Relaxed point defects in KLiSc2Te4 (R-3m)

Each is one defect in a periodic cell, named by the atoms that it adds and removes. Nearby atoms may have rearranged, and its site needn't be the most stable one. Unless it was free, the lattice is the bulk crystal's, which may come from another functional.

One Te vacancy (K7Li7Sc14Te27, charge +2), relaxed in r2SCAN+rVV10:
55
Lattice="-10.5254 3.6461 0 -2.1051 10.9383 0 -2.1051 -1.2154 -15.0085" pbc="T T T"
Te -6.446 1.272 -12.638
Te -4.199 4.708 -12.636
Te -8.297 4.951 -12.635
Te -12.634 4.783 -12.468
Te -10.523 8.504 -12.543
Te -6.236 8.548 -12.466
Te -12.704 12.193 -12.462
Sc -4.467 0.139 -11.082
Sc -10.282 3.806 -11.083
Sc -4.198 6.997 -11.08
Sc -6.317 3.646 -10.86
Sc -12.583 7.238 -10.899
Sc -8.388 7.365 -10.892
Sc -10.59 10.922 -10.903
Te -4.196 2.359 -9.259
Te -8.49 2.464 -9.265
Te -10.501 6.044 -9.259
Te -6.255 6.112 -9.256
Te -12.676 9.732 -9.249
Te -8.383 9.767 -9.248
Li -10.534 8.513 -7.455
Li -4.217 4.812 -7.45
Li -8.397 4.864 -7.422
Li -8.465 12.174 -7.439
Li -2.108 1.392 -7.271
Li -6.471 8.431 -7.273
Li -12.474 12.051 -7.295
Te -10.546 3.633 -5.821
Te -6.312 3.645 -5.784
Te -2.112 3.682 -5.761
Te -8.453 7.273 -5.759
Te -4.214 7.302 -5.818
Te -10.493 10.916 -5.762
Te -6.304 10.923 -5.812
Sc -8.41 2.437 -4.119
Sc -4.214 2.428 -4.105
Sc -10.551 6.067 -4.096
Sc -6.309 6.076 -4.109
Sc -2.107 6.099 -4.087
Sc -8.401 9.712 -4.08
Sc -4.21 9.708 -4.122
Te -2.113 1.186 -2.481
Te -8.433 4.872 -2.489
Te -4.206 4.87 -2.465
Te -10.529 8.514 -2.457
Te -6.301 8.497 -2.462
Te -2.081 8.53 -2.481
Te -8.408 12.156 -2.464
K -2.099 3.562 -0.085
K -6.386 3.679 -0.078
K -4.131 7.34 -0.078
K -10.52 3.654 -0.043
K -8.448 7.294 -0.026
K -6.301 10.904 -0.019
K -10.502 10.97 -0.023

One Te vacancy (K7Li7Sc14Te27, charge +1, atomic moments summing to 0.6 μB), relaxed in r2SCAN+rVV10:
55
Lattice="-10.5254 3.6461 0 -2.1051 10.9383 0 -2.1051 -1.2154 -15.0085" pbc="T T T"
K -10.561 6.079 -15.006
K -8.41 9.682 -15
K -12.604 9.754 -14.998
Te -6.438 1.263 -12.654
Te -8.302 4.95 -12.651
Te -4.188 4.705 -12.647
Te -10.523 8.497 -12.552
Te -12.629 4.784 -12.476
Te -6.239 8.548 -12.478
Te -12.697 12.187 -12.469
Sc -4.464 0.134 -11.082
Sc -10.282 3.811 -11.077
Sc -4.215 6.991 -11.079
Sc -6.317 3.652 -10.874
Sc -12.59 7.246 -10.898
Sc -8.39 7.349 -10.895
Sc -10.57 10.925 -10.905
Te -8.503 2.452 -9.263
Te -4.199 2.363 -9.248
Te -10.513 6.047 -9.242
Te -6.263 6.113 -9.238
Te -12.676 9.745 -9.249
Te -8.385 9.765 -9.241
Li -6.346 1.245 -7.485
Li -4.215 4.819 -7.491
Li -8.396 4.859 -7.472
Li -10.531 8.518 -7.506
Li -2.105 1.403 -7.309
Li -6.482 8.421 -7.311
Li -12.472 12.05 -7.328
Te -10.545 3.633 -5.811
Te -6.312 3.645 -5.78
Te -2.111 3.682 -5.756
Te -8.454 7.275 -5.752
Te -4.214 7.306 -5.809
Te -10.493 10.917 -5.757
Te -6.303 10.922 -5.807
Sc -8.407 2.436 -4.117
Sc -4.212 2.428 -4.103
Sc -10.551 6.068 -4.092
Sc -6.309 6.074 -4.108
Sc -2.104 6.099 -4.084
Sc -8.399 9.712 -4.079
Sc -4.209 9.71 -4.115
Te -2.115 1.189 -2.467
Te -8.435 4.873 -2.479
Te -4.209 4.868 -2.457
Te -6.303 8.495 -2.453
Te -2.08 8.532 -2.471
Te -8.408 12.156 -2.457
Te -10.526 8.518 -2.447
K -2.095 3.56 -0.058
K -6.393 3.681 -0.054
K -10.519 3.655 -0.014
K -4.126 7.342 -0.049

One interstitial Te atom (K7Li7Sc14Te29, charge -2), loosely relaxed in r2SCAN+rVV10:
57
Lattice="-10.5254 3.6461 0 -2.1051 10.9383 0 -2.1051 -1.2154 -15.0085" pbc="T T T"
K -8.427 2.426 -14.966
K -4.232 2.471 -14.98
K -10.549 6.035 -14.996
K -12.583 9.717 -14.983
Te -6.291 1.028 -12.727
Te -8.292 4.982 -12.73
Te -12.815 12.215 -12.717
Te -12.7 4.865 -12.613
Te -4.167 4.91 -12.621
Te -10.504 8.428 -12.611
Te -6.307 8.511 -12.565
Sc -6.266 3.446 -11.255
Sc -10.377 3.773 -11.227
Sc -10.729 10.99 -11.239
Sc -12.632 7.28 -11.015
Sc -8.247 7.414 -10.666
Sc -4.382 7.374 -10.662
Sc -6.291 10.735 -10.65
Te -8.43 2.43 -9.495
Te -6.361 5.432 -9.38
Te -3.675 10.035 -9.36
Te -8.935 10.085 -9.381
Te -4.156 2.382 -9.324
Te -10.489 6.169 -9.303
Te -12.713 9.708 -9.308
Te -6.322 8.481 -8.84
Li -6.326 1.411 -7.769
Li -8.597 4.78 -7.754
Li -2.061 1.308 -7.667
Li -4.187 4.788 -7.688
Li -10.562 8.536 -7.682
Li -12.511 12.076 -7.75
Li -6.314 8.513 -6.313
Te -6.319 3.626 -5.749
Te -10.511 3.655 -5.729
Te -2.111 3.651 -5.721
Te -8.508 7.245 -5.71
Te -4.125 7.242 -5.715
Te -10.541 10.945 -5.73
Te -6.319 11.035 -5.715
Sc -8.407 2.432 -4.089
Sc -6.322 6.032 -4.097
Sc -8.447 9.748 -4.083
Sc -4.178 9.735 -4.082
Sc -4.224 2.474 -4.047
Sc -10.552 6.053 -4.042
Sc -2.072 6.07 -4.035
Te -6.316 8.481 -2.489
Te -2.134 1.229 -2.416
Te -8.416 4.847 -2.426
Te -4.218 4.883 -2.407
Te -10.518 8.508 -2.405
Te -2.073 8.533 -2.429
Te -8.419 12.161 -2.42
K -0.092 0.061 -0.015
K -4.118 7.365 -0.017
K -6.329 10.802 -0.021

One interstitial Sc atom (K7Li7Sc15Te28, charge +3), relaxed in r2SCAN+rVV10:
57
Lattice="-10.5254 3.6461 0 -2.1051 10.9383 0 -2.1051 -1.2154 -15.0085" pbc="T T T"
Te -6.35 1.182 -12.641
Te -4.22 4.844 -12.626
Te -12.611 4.861 -12.629
Te -8.386 4.86 -12.644
Te -10.538 8.521 -12.631
Te -6.321 8.505 -12.642
Te -12.648 12.184 -12.644
Sc -4.202 0.033 -11.066
Sc -8.453 7.286 -11.067
Sc -4.186 7.271 -11.065
Sc -6.301 3.567 -11.031
Sc -10.465 3.699 -11.028
Sc -12.627 7.29 -10.987
Sc -10.607 10.963 -11.031
Te -8.418 2.433 -9.332
Te -4.211 2.416 -9.33
Te -10.503 6.078 -9.325
Te -6.312 6.077 -9.33
Te -12.644 9.736 -9.328
Te -8.423 9.727 -9.329
Te -4.215 9.722 -9.331
Sc -6.317 8.508 -7.864
Li -6.335 1.281 -7.613
Li -2.093 1.3 -7.609
Li -8.471 4.809 -7.62
Li -4.148 4.809 -7.615
Li -10.611 8.476 -7.606
Li -12.569 12.144 -7.619
Te -6.324 3.626 -5.864
Te -10.52 3.666 -5.867
Te -8.402 7.307 -5.891
Te -4.234 7.299 -5.901
Te -10.55 10.946 -5.864
Te -6.314 10.913 -5.896
Te -2.113 3.648 -5.849
Li -6.31 8.511 -5.053
Sc -8.428 2.437 -4.183
Sc -4.217 2.459 -4.18
Sc -10.555 6.066 -4.177
Sc -2.084 6.064 -4.176
Sc -6.323 5.879 -4.082
Sc -8.593 9.83 -4.084
Sc -4.038 9.818 -4.074
Te -2.112 1.262 -2.527
Te -4.171 4.848 -2.526
Te -8.461 4.852 -2.521
Te -10.557 8.493 -2.521
Te -6.314 8.51 -2.536
Te -2.071 8.485 -2.524
Te -8.417 12.199 -2.526
K -0.023 -0.001 -0.071
K -6.321 3.664 -0.075
K -8.417 7.298 -0.069
K -4.195 7.295 -0.083
K -10.519 10.943 -0.057
K -6.322 10.929 -0.083
K -2.107 3.635 -0.032

Te in place of one K atom (K6Li7Sc14Te29, charge +1), relaxed in r2SCAN+rVV10:
56
Lattice="-10.5254 3.6461 0 -2.1051 10.9383 0 -2.1051 -1.2154 -15.0085" pbc="T T T"
Te -4.216 8.661 -14.425
Te -6.326 1.25 -12.581
Te -8.429 4.874 -12.562
Te -4.218 4.9 -12.558
Te -10.48 8.487 -12.588
Te -12.614 4.926 -12.538
Te -6.326 8.673 -12.531
Te -12.599 12.312 -12.521
Sc -4.15 0.223 -10.866
Sc -6.325 3.664 -10.923
Sc -8.496 7.164 -10.868
Sc -4.2 7.277 -10.867
Sc -12.643 7.355 -10.926
Sc -10.368 10.828 -10.876
Sc -10.578 3.799 -10.832
Te -8.455 2.383 -9.334
Te -6.311 6.092 -9.251
Te -8.288 9.676 -9.333
Te -12.592 9.775 -9.271
Te -4.224 9.761 -9.256
Te -4.21 2.54 -9.202
Te -10.547 6.152 -9.174
Li -6.339 1.24 -7.441
Li -2.143 1.201 -7.402
Li -8.412 4.841 -7.434
Li -4.195 4.914 -7.416
Li -10.535 8.548 -7.386
Li -6.281 8.481 -7.399
Li -12.65 12.174 -7.441
Te -10.544 3.648 -5.806
Te -6.324 3.646 -5.793
Te -2.127 3.661 -5.772
Te -8.434 7.299 -5.787
Te -4.217 7.293 -5.752
Te -10.552 10.943 -5.764
Te -6.361 10.936 -5.795
Sc -4.204 2.417 -4.096
Sc -8.422 2.462 -4.119
Sc -10.54 6.062 -4.116
Sc -6.356 6.061 -4.092
Sc -2.119 6.064 -4.091
Sc -8.441 9.717 -4.098
Sc -4.25 9.752 -4.126
Te -2.084 1.199 -2.487
Te -8.467 4.843 -2.476
Te -4.216 4.848 -2.463
Te -10.537 8.502 -2.47
Te -6.334 8.502 -2.465
Te -2.134 8.557 -2.511
Te -8.436 12.155 -2.47
K -6.366 3.662 -0.081
K -8.466 7.202 -0.052
K -4.236 7.228 -0.052
K -6.272 10.965 -0.083
K -2.062 3.556 -0.039
K -10.502 10.88 -0.043

Te in place of one K atom (K6Li7Sc14Te29, charge -1), loosely relaxed in r2SCAN+rVV10:
56
Lattice="-10.5254 3.6461 0 -2.1051 10.9383 0 -2.1051 -1.2154 -15.0085" pbc="T T T"
Te -13.784 12.721 -14.776
Te -6.367 1.224 -12.581
Te -8.469 4.901 -12.563
Te -10.569 8.502 -12.608
Te -12.697 4.893 -12.465
Te -4.273 4.906 -12.546
Te -6.374 8.553 -12.441
Te -12.78 12.247 -12.249
Sc -6.382 3.658 -10.936
Sc -12.705 7.338 -10.914
Sc -8.472 7.325 -10.915
Sc -10.484 10.889 -10.918
Sc -6.35 10.979 -10.866
Sc -10.595 3.826 -10.793
Sc -4.386 7.283 -10.777
Te -8.477 2.427 -9.284
Te -12.66 9.774 -9.262
Te -4.278 2.49 -9.236
Te -6.437 6.047 -9.19
Te -10.584 6.199 -9.188
Te -8.466 9.751 -9.221
Te -4.286 9.783 -9.161
Li -6.333 1.239 -7.494
Li -2.159 1.243 -7.48
Li -8.462 4.847 -7.453
Li -4.218 4.873 -7.503
Li -10.543 8.546 -7.459
Li -6.336 8.531 -7.469
Li -12.65 12.162 -7.488
Te -10.544 3.644 -5.841
Te -6.275 3.638 -5.809
Te -2.119 3.648 -5.803
Te -8.415 7.32 -5.8
Te -4.22 7.288 -5.825
Te -10.505 10.915 -5.813
Te -6.338 10.948 -5.779
Sc -8.395 2.428 -4.194
Sc -10.521 6.065 -4.162
Sc -6.299 6.074 -4.15
Sc -2.106 6.079 -4.153
Sc -4.172 2.431 -4.077
Sc -8.408 9.722 -4.097
Sc -4.225 9.715 -4.144
Te -8.395 4.865 -2.656
Te -2.093 8.512 -2.65
Te -2.049 1.187 -2.492
Te -4.18 4.907 -2.45
Te -10.522 8.486 -2.496
Te -6.326 8.478 -2.455
Te -8.402 12.16 -2.482
K -6.318 3.695 -0.064
K -10.511 10.866 -0.08
K -2.064 3.56 -0.011
K -8.545 7.004 -0.041
K -4.017 7.566 -0.023
K -6.211 10.918 -0.022

Te in place of one Li atom (K7Li6Sc14Te29, charge +1), loosely relaxed in r2SCAN+rVV10:
56
Lattice="-10.5254 3.6461 0 -2.1051 10.9383 0 -2.1051 -1.2154 -15.0085" pbc="T T T"
Te -6.314 1.095 -12.658
Te -12.61 4.886 -12.585
Te -8.343 4.893 -12.648
Te -10.526 8.473 -12.589
Te -12.766 12.169 -12.577
Te -4.213 4.917 -12.519
Te -6.312 8.53 -12.504
Sc -6.275 3.453 -11.092
Sc -10.381 3.729 -11.056
Sc -10.702 10.955 -11.1
Sc -4.146 0.047 -10.926
Sc -12.635 7.314 -10.917
Sc -8.426 7.298 -10.941
Sc -4.37 7.329 -10.725
Te -8.36 2.305 -9.347
Te -4.198 2.44 -9.279
Te -10.474 6.106 -9.267
Te -6.522 5.614 -9.176
Te -12.649 9.758 -9.245
Te -8.472 9.822 -9.226
Te -3.944 10.126 -9.16
Te -6.087 8.317 -8.465
Li -6.273 1.275 -7.356
Li -4.137 4.82 -7.393
Li -10.558 8.498 -7.371
Li -12.54 12.117 -7.4
Li -2.13 1.366 -7.304
Li -8.577 4.811 -7.315
Te -6.328 3.639 -5.751
Te -4.209 7.296 -5.773
Te -10.541 3.64 -5.724
Te -2.113 3.67 -5.73
Te -8.453 7.288 -5.736
Te -10.527 10.945 -5.744
Te -6.33 10.957 -5.736
Sc -8.416 2.43 -4.073
Sc -4.231 2.429 -4.062
Sc -10.521 6.084 -4.063
Sc -6.333 6.081 -4.111
Sc -2.099 6.09 -4.058
Sc -8.415 9.716 -4.095
Sc -4.244 9.742 -4.09
Te -8.415 4.866 -2.451
Te -4.223 4.887 -2.455
Te -6.316 8.491 -2.462
Te -2.11 8.527 -2.458
Te -2.119 1.235 -2.439
Te -10.522 8.523 -2.441
Te -8.43 12.146 -2.435
K -6.312 10.872 -0.065
K -0.04 0.037 -0.043
K -6.338 3.628 -0.029
K -2.112 3.696 -0.009
K -8.426 7.284 -0.046
K -4.16 7.328 -0.038
K -10.54 10.939 -0.017

Te in place of one Li atom (K7Li6Sc14Te29, charge +3), relaxed in r2SCAN+rVV10:
56
Lattice="-10.5254 3.6461 0 -2.1051 10.9383 0 -2.1051 -1.2154 -15.0085" pbc="T T T"
K -4.211 2.414 -14.988
K -10.488 6.064 -14.979
Te -6.341 1.148 -12.56
Te -8.339 4.867 -12.561
Te -6.315 8.516 -12.571
Te -12.678 12.205 -12.577
Te -4.219 4.831 -12.542
Te -12.6 4.857 -12.548
Te -10.545 8.525 -12.537
Sc -6.275 3.499 -10.97
Sc -10.415 3.745 -10.975
Sc -8.437 7.308 -10.972
Sc -4.209 7.27 -10.976
Sc -10.67 10.988 -10.981
Sc -6.283 10.95 -10.967
Sc -12.627 7.286 -10.897
Te -8.414 2.432 -9.266
Te -12.648 9.74 -9.251
Te -4.204 2.402 -9.244
Te -10.497 6.082 -9.244
Te -6.321 6.099 -9.244
Te -8.402 9.722 -9.241
Te -4.205 9.716 -9.234
Li -6.364 1.266 -7.496
Li -2.067 1.266 -7.51
Li -8.465 4.804 -7.497
Li -4.181 4.785 -7.525
Li -10.595 8.515 -7.514
Te -6.312 8.509 -7.505
Li -12.539 12.136 -7.503
Te -10.55 3.638 -5.77
Te -6.315 3.672 -5.773
Te -8.418 7.299 -5.778
Te -4.224 7.291 -5.773
Te -10.5 10.919 -5.764
Te -6.303 10.913 -5.766
Te -2.105 3.648 -5.748
Sc -8.417 2.436 -4.115
Sc -4.241 2.579 -4.043
Sc -10.633 5.976 -4.039
Sc -1.954 6.03 -4.036
Sc -6.339 6.061 -4.044
Sc -8.419 9.744 -4.035
Sc -4.184 9.704 -4.038
Te -8.447 4.865 -2.467
Te -4.166 4.93 -2.451
Te -2.074 8.486 -2.471
Te -8.405 12.185 -2.473
Te -2.178 1.21 -2.448
Te -10.482 8.454 -2.437
Te -6.311 8.498 -2.448
K -0.031 0.014 -0.036
K -6.31 3.662 -0.027
K -4.165 7.332 -0.002
K -10.52 10.938 -0.002
K -6.354 10.897 -0.003

Te in place of one Li atom (K7Li6Sc14Te29, charge -1), loosely relaxed in r2SCAN+rVV10:
56
Lattice="-10.5254 3.6461 0 -2.1051 10.9383 0 -2.1051 -1.2154 -15.0085" pbc="T T T"
K -4.246 2.36 -14.985
K -6.316 6.147 -15.001
Te -6.332 1.21 -12.613
Te -12.641 4.86 -12.592
Te -8.423 4.852 -12.634
Te -4.212 4.875 -12.634
Te -10.559 8.491 -12.64
Te -6.306 8.533 -12.597
Te -12.662 12.143 -12.629
Sc -10.527 3.627 -10.979
Sc -6.334 3.684 -10.98
Sc -12.656 7.305 -10.982
Sc -8.386 7.315 -10.988
Sc -10.555 10.935 -11.005
Sc -4.217 7.28 -10.938
Sc -6.335 10.964 -10.933
Te -4.239 2.491 -9.357
Te -10.481 6.124 -9.355
Te -8.489 9.751 -9.388
Te -8.428 2.422 -9.303
Te -6.323 6.093 -9.301
Te -12.627 9.712 -9.293
Te -4.202 9.708 -9.322
Li -1.442 0.961 -7.778
Li -8.346 4.753 -7.577
Li -4.259 4.849 -7.532
Li -10.481 8.512 -7.542
Li -12.75 12.074 -7.47
Li -8.389 12.129 -7.537
Te -6.767 9.424 -6.234
Te -3.487 0.913 -6.091
Te -10.442 3.501 -5.718
Te -6.309 3.606 -5.717
Te -2.018 3.766 -5.656
Te -8.6 6.94 -5.699
Te -4.13 7.073 -5.692
Te -10.511 10.875 -5.746
Sc -4.446 9.705 -4.357
Sc -6.336 6.006 -4.064
Sc -8.554 9.483 -4.054
Sc -10.498 13.275 -4.056
Sc -10.618 5.936 -3.97
Sc -2.07 6.132 -3.969
Sc -4.186 2.609 -3.942
Te -6.348 8.451 -2.457
Te -2.159 8.565 -2.455
Te -8.351 12.028 -2.537
Te -2.188 1.103 -2.406
Te -8.408 4.773 -2.393
Te -4.219 4.928 -2.313
Te -10.568 8.378 -2.33
K -10.544 10.951 -0.081
K -0.018 0.015 -0.01
K -6.322 3.557 -0.023
K -8.405 7.235 -0.009
K -6.354 10.876 0

Te in place of one Li atom (K7Li6Sc14Te29, charge -3), loosely relaxed in r2SCAN+rVV10:
56
Lattice="-10.5254 3.6461 0 -2.1051 10.9383 0 -2.1051 -1.2154 -15.0085" pbc="T T T"
Te -6.298 1.204 -12.633
Te -12.644 4.865 -12.63
Te -8.399 4.853 -12.618
Te -4.218 4.867 -12.635
Te -10.54 8.484 -12.625
Te -6.317 8.535 -12.605
Te -12.632 12.143 -12.636
Sc -10.537 3.639 -10.985
Sc -6.309 3.65 -10.977
Sc -12.643 7.293 -10.983
Sc -10.512 10.934 -10.99
Sc -8.407 7.297 -10.934
Sc -4.217 7.303 -10.943
Sc -6.317 10.937 -10.925
Te -8.42 2.428 -9.316
Te -4.201 2.457 -9.31
Te -6.305 6.045 -9.337
Te -10.548 6.072 -9.329
Te -12.611 9.712 -9.329
Te -8.448 9.739 -9.333
Te -4.179 9.74 -9.333
Li -8.422 4.794 -7.454
Li -6.317 1.235 -7.439
Li -1.976 1.246 -7.392
Li -4.243 4.763 -7.421
Li -10.563 8.58 -7.424
Li -12.639 12.135 -7.443
Te -6.31 8.521 -6.423
Te -10.559 3.563 -5.779
Te -6.359 3.692 -5.752
Te -10.447 10.943 -5.761
Te -3.7 6.936 -5.685
Te -8.951 6.988 -5.718
Te -6.27 11.562 -5.696
Te -2.1 3.656 -5.588
Sc -6.343 6.326 -4.498
Sc -8.198 9.615 -4.496
Sc -4.42 9.566 -4.493
Sc -8.419 2.439 -4.065
Sc -10.69 5.946 -3.851
Sc -4.254 2.644 -3.827
Sc -1.888 6.015 -3.838
Te -8.35 4.858 -2.477
Te -6.326 8.51 -2.543
Te -2.132 8.576 -2.468
Te -8.456 12.107 -2.462
Te -10.341 8.441 -2.352
Te -2.237 1.088 -2.345
Te -4.226 5.05 -2.342
K -6.292 3.611 -0.069
K -2.102 3.647 -0.086
K -10.488 3.681 -0.07
K -10.566 10.947 -0.076
K -8.318 7.227 -0.032
K -4.212 7.416 -0.036
K -6.412 10.884 -0.039

Te in place of one Li atom (K7Li6Sc14Te29, charge -2, atomic moments summing to 0.7 μB), loosely relaxed in r2SCAN+rVV10:
56
Lattice="-10.5254 3.6461 0 -2.1051 10.9383 0 -2.1051 -1.2154 -15.0085" pbc="T T T"
Te -6.301 1.206 -12.618
Te -12.643 4.864 -12.625
Te -8.393 4.859 -12.609
Te -4.21 4.863 -12.618
Te -10.535 8.484 -12.609
Te -6.314 8.529 -12.591
Te -12.631 12.137 -12.62
Sc -10.526 3.646 -10.995
Sc -6.305 3.653 -10.967
Sc -12.634 7.288 -10.974
Sc -10.502 10.927 -10.974
Sc -8.404 7.298 -10.921
Sc -4.212 7.3 -10.937
Sc -6.313 10.93 -10.928
Te -8.42 2.433 -9.312
Te -4.198 2.44 -9.313
Te -6.304 6.048 -9.315
Te -10.542 6.07 -9.317
Te -12.608 9.708 -9.321
Te -8.429 9.736 -9.304
Te -4.156 9.747 -9.349
Li -2.007 1.235 -7.459
Li -6.383 1.256 -7.5
Li -4.269 4.686 -7.509
Li -8.422 4.815 -7.487
Li -10.58 8.576 -7.467
Li -12.615 12.142 -7.498
Te -6.072 8.586 -6.381
Te -10.571 3.574 -5.796
Te -3.763 6.869 -5.768
Te -6.37 3.691 -5.739
Te -8.883 7.05 -5.739
Te -10.472 10.928 -5.74
Te -6.338 11.522 -5.736
Te -2.141 3.651 -5.604
Sc -6.348 6.296 -4.422
Sc -8.225 9.639 -4.399
Sc -4.364 9.615 -4.389
Sc -8.43 2.443 -4.074
Sc -10.673 5.96 -3.913
Sc -4.267 2.623 -3.838
Sc -1.915 6.027 -3.844
Te -8.367 4.872 -2.488
Te -6.317 8.506 -2.515
Te -2.144 8.571 -2.469
Te -8.47 12.101 -2.459
Te -2.217 1.106 -2.375
Te -4.248 5.035 -2.358
Te -10.364 8.453 -2.379
K -6.315 3.615 -0.052
K -2.106 3.644 -0.075
K -10.488 3.681 -0.056
K -10.566 10.939 -0.051
K -8.34 7.239 -0.019
K -4.207 7.395 -0.009
K -6.394 10.896 -0.023

Te in place of one Sc atom (K7Li7Sc13Te29, charge +1), relaxed in r2SCAN+rVV10:
56
Lattice="-10.5254 3.6461 0 -2.1051 10.9383 0 -2.1051 -1.2154 -15.0085" pbc="T T T"
K -8.419 2.435 -14.999
K -4.226 2.455 -14.954
K -10.547 6.058 -14.953
K -6.304 6.067 -14.987
K -8.417 9.721 -14.992
K -4.207 9.713 -14.985
K -12.602 9.719 -14.947
Te -6.321 1.21 -12.551
Te -12.645 4.853 -12.552
Te -8.415 4.859 -12.55
Te -6.321 8.496 -12.558
Te -12.623 12.158 -12.553
Te -4.21 4.86 -12.543
Te -10.517 8.502 -12.541
Sc -6.312 3.642 -10.914
Sc -10.531 3.655 -10.919
Sc -12.625 7.29 -10.91
Sc -8.412 7.285 -10.909
Sc -4.197 7.304 -10.921
Sc -10.52 10.939 -10.909
Sc -6.318 10.919 -10.92
Te -8.429 2.45 -9.244
Te -4.207 2.404 -9.249
Te -10.516 6.076 -9.239
Te -6.284 6.082 -9.247
Te -12.627 9.725 -9.242
Te -8.414 9.722 -9.238
Te -4.203 9.725 -9.242
Li -6.406 1.231 -7.636
Li -2.108 1.217 -7.556
Li -4.187 4.762 -7.644
Li -8.333 4.93 -7.633
Li -6.317 8.526 -7.55
Li -12.618 12.141 -7.561
Li -10.526 8.504 -7.545
Te -6.304 3.628 -5.794
Te -10.511 3.669 -5.76
Te -2.107 3.65 -5.771
Te -8.408 7.288 -5.77
Te -10.516 10.937 -5.772
Te -4.217 7.275 -5.746
Te -6.331 10.947 -5.741
Sc -8.375 2.43 -4.105
Sc -4.232 2.47 -4.084
Sc -6.34 6.03 -4.091
Sc -2.088 6.03 -4.114
Sc -10.487 6.119 -4.112
Sc -8.463 9.725 -4.093
Te -4.205 9.725 -4.054
Te -2.086 1.284 -2.438
Te -8.426 4.862 -2.446
Te -4.208 4.859 -2.443
Te -10.533 8.52 -2.419
Te -6.361 8.46 -2.431
Te -2.048 8.475 -2.444
Te -8.421 12.152 -2.438

Te in place of one Sc atom (K7Li7Sc13Te29, charge -1), relaxed in r2SCAN+rVV10:
56
Lattice="-10.5254 3.6461 0 -2.1051 10.9383 0 -2.1051 -1.2154 -15.0085" pbc="T T T"
K -10.617 6.042 -14.992
K -12.589 9.769 -14.971
K -4.223 2.679 -14.919
Te -6.312 1.217 -12.59
Te -12.655 4.854 -12.572
Te -8.431 4.851 -12.594
Te -10.505 8.506 -12.603
Te -6.312 8.509 -12.588
Te -12.639 12.178 -12.578
Te -4.219 4.911 -12.533
Sc -6.335 3.649 -10.925
Sc -10.537 3.657 -10.927
Sc -12.614 7.303 -10.94
Sc -8.416 7.283 -10.941
Sc -4.206 7.316 -10.906
Sc -10.515 10.941 -10.942
Sc -6.329 10.921 -10.942
Te -8.437 2.436 -9.261
Te -4.21 2.388 -9.296
Te -10.524 6.079 -9.268
Te -6.33 6.07 -9.296
Te -12.599 9.717 -9.31
Te -8.41 9.713 -9.269
Te -4.212 9.736 -9.259
Li -4.106 4.589 -7.596
Li -8.384 4.876 -7.457
Li -10.533 8.507 -7.474
Li -8.477 12.133 -7.539
Li -2.07 1.146 -7.42
Li -6.214 8.462 -7.376
Li -12.709 12.181 -7.349
Te -4.165 6.832 -6.118
Te -6.312 3.547 -5.774
Te -2.045 3.569 -5.764
Te -8.421 7.314 -5.788
Te -10.532 10.948 -5.813
Te -10.554 3.663 -5.65
Te -6.302 10.961 -5.684
Sc -6.266 6.041 -4.233
Sc -2.155 6.05 -4.223
Sc -8.421 2.443 -4.102
Sc -8.464 9.753 -4.127
Sc -4.145 2.471 -3.995
Sc -10.519 6.145 -3.992
Te -4.309 9.58 -3.889
Te -8.365 4.865 -2.47
Te -4.229 4.966 -2.482
Te -6.454 8.387 -2.435
Te -2.051 8.43 -2.439
Te -10.516 8.636 -2.448
Te -8.406 12.173 -2.438
Te -2.046 1.685 -2.226
K -10.538 3.671 -0.072
K -6.242 10.956 -0.094
K -6.283 3.652 -0.037
K -4.226 7.323 -0.004

K in place of one Te atom (K8Li7Sc14Te27, charge +1), relaxed in r2SCAN+rVV10:
56
Lattice="-10.5254 3.6461 0 -2.1051 10.9383 0 -2.1051 -1.2154 -15.0085" pbc="T T T"
K -8.414 2.424 -15.005
Te -6.227 1.158 -12.569
Te -12.707 4.796 -12.596
Te -8.419 4.925 -12.614
Te -4.23 4.972 -12.608
Te -10.395 8.503 -12.581
Te -12.712 12.11 -12.606
K -6.383 8.594 -12.436
Sc -10.545 3.604 -10.973
Sc -6.357 3.702 -10.987
Sc -12.617 7.294 -11.013
Sc -10.497 10.978 -10.971
Sc -8.816 7.049 -10.666
Sc -3.831 7.087 -10.655
Sc -4.186 0.471 -10.61
Te -6.334 6.203 -9.414
Te -8.329 9.688 -9.402
Te -4.304 9.656 -9.389
Te -8.416 2.455 -9.288
Te -4.236 2.755 -9.137
Te -10.757 5.91 -9.124
Te -12.394 9.627 -9.136
Li -8.377 4.837 -7.501
Li -6.337 8.505 -7.488
Li -12.597 12.229 -7.512
Li -8.474 12.16 -7.482
Li -2.209 1.149 -7.369
Li -4.24 5.005 -7.368
Li -10.414 8.487 -7.385
Te -10.55 3.66 -5.782
Te -6.32 3.655 -5.812
Te -2.1 3.651 -5.767
Te -8.41 7.287 -5.797
Te -4.186 7.335 -5.796
Te -10.531 10.945 -5.79
Te -6.34 10.919 -5.794
Sc -4.214 2.42 -4.149
Sc -8.443 2.458 -4.146
Sc -10.518 6.088 -4.119
Sc -6.279 6.089 -4.149
Sc -2.098 6.077 -4.115
Sc -8.441 9.725 -4.118
Sc -4.21 9.739 -4.096
Te -2.105 1.239 -2.459
Te -4.208 4.825 -2.509
Te -8.368 4.898 -2.51
Te -10.53 8.514 -2.47
Te -6.321 8.517 -2.467
Te -2.101 8.519 -2.459
Te -8.47 12.195 -2.519
K -10.382 3.736 -0.179
K -4.225 7.152 -0.172
K -6.456 11.042 -0.19
K -2.107 3.691 -0.019
K -8.456 7.301 -0.025
K -10.495 10.918 -0.038
